Relaxed structures from a DFT study of these cases:
- Mo in place of one Ta atom 1.3 Å below the Al-terminated Al3Ta(110) surface
- Mo in place of one Ta atom 4.0 Å below the Al-terminated Al3Ta(110) surface

They can include metastable forms, forms that only their symmetry keeps from distorting, and reference structures, such as a clean host or a free molecule. Many lattices were held, and may come from another functional. Learned potentials proposed many of the starting structures, and made any amorphous part.

A slab (42 Al, 1 Mo and 11 Ta atoms), relaxed in rev-vdW-DF2 with the first 18 atoms held:
54
Lattice="8.5481 0 0 -4.2741 8.1571 0 0 0 24.4" pbc="T T F"
Al 2.137 1.359 5.5
Al 6.411 1.359 5.5
Al -2.137 4.079 5.5
Al 2.137 4.079 5.5
Al -2.137 6.798 5.5
Al 2.137 6.798 5.5
Ta 0 0 6.859
Al 4.274 0 6.859
Al 0 2.719 6.859
Ta 4.274 2.719 6.859
Ta 0 5.438 6.859
Al 4.274 5.438 6.859
Al 2.137 1.359 8.219
Al 6.411 1.359 8.219
Al -2.137 4.079 8.219
Al 2.137 4.079 8.219
Al -2.137 6.798 8.219
Al 2.137 6.798 8.219
Ta 0 2.72 9.608
Al 4.275 2.72 9.589
Al 0.001 5.438 9.591
Ta 4.274 5.438 9.609
Al -4.273 8.156 9.589
Ta 0 8.156 9.608
Al 2.137 1.36 10.939
Al 6.411 1.36 10.939
Al -2.138 4.079 10.943
Al 2.138 4.079 10.943
Al -2.138 6.797 10.943
Al 2.138 6.797 10.942
Al 4.275 0 12.315
Al 0.001 2.719 12.314
Ta 4.274 2.72 12.309
Ta 0 5.438 12.319
Al 4.275 5.438 12.323
Ta -4.274 8.156 12.309
Al 2.137 1.359 13.643
Al 6.411 1.36 13.643
Al 2.14 4.082 13.64
Al 6.409 4.081 13.64
Al -2.14 6.795 13.64
Al 2.139 6.795 13.64
Mo 4.274 5.438 14.932
Ta 4.274 0.003 15.016
Ta 0 2.717 15.016
Al 4.273 2.741 15.21
Al 4.273 8.136 15.21
Al 0 5.438 15.267
Al 2.137 1.36 16.275
Al 6.411 1.36 16.275
Al 2.154 4.101 16.275
Al 6.393 4.101 16.275
Al -2.155 6.777 16.274
Al 2.154 6.776 16.274

A slab (42 Al, 1 Mo and 11 Ta atoms), relaxed in rev-vdW-DF2 with the first 18 atoms held:
54
Lattice="8.5481 0 0 -4.2741 8.1571 0 0 0 24.4" pbc="T T F"
Al 2.137 1.359 5.5
Al 6.411 1.359 5.5
Al -2.137 4.079 5.5
Al 2.137 4.079 5.5
Al -2.137 6.798 5.5
Al 2.137 6.798 5.5
Ta 0 0 6.859
Al 4.274 0 6.859
Al 0 2.719 6.859
Ta 4.274 2.719 6.859
Ta 0 5.438 6.859
Al 4.274 5.438 6.859
Al 2.137 1.359 8.219
Al 6.411 1.359 8.219
Al -2.137 4.079 8.219
Al 2.137 4.079 8.219
Al -2.137 6.798 8.219
Al 2.137 6.798 8.219
Al 0 0 9.61
Ta 4.274 0 9.613
Ta 0 2.712 9.611
Al 4.274 2.723 9.587
Al 0 5.435 9.587
Ta 4.274 5.445 9.611
Al 2.137 1.359 10.939
Al 6.411 1.359 10.939
Al -2.137 4.079 10.942
Al 2.137 4.079 10.942
Al -2.137 6.799 10.939
Al 2.137 6.799 10.939
Mo 0 0.001 12.295
Al 4.274 0 12.306
Al 0.001 2.696 12.311
Ta 4.274 2.715 12.305
Ta 0 5.443 12.305
Al 4.275 5.463 12.311
Al 2.131 1.356 13.637
Al 6.417 1.356 13.637
Al -2.137 4.08 13.636
Al 2.137 4.08 13.636
Al -2.143 6.803 13.637
Al 2.143 6.803 13.637
Ta 4.274 0.001 14.994
Ta 0 2.717 15.006
Ta 4.274 5.442 15.006
Al 0 0.001 15.222
Al 4.274 2.719 15.233
Al 0 5.44 15.233
Al 2.138 1.357 16.274
Al 6.41 1.357 16.274
Al -2.137 4.079 16.274
Al 2.137 4.079 16.274
Al -2.136 6.802 16.273
Al 2.136 6.801 16.273
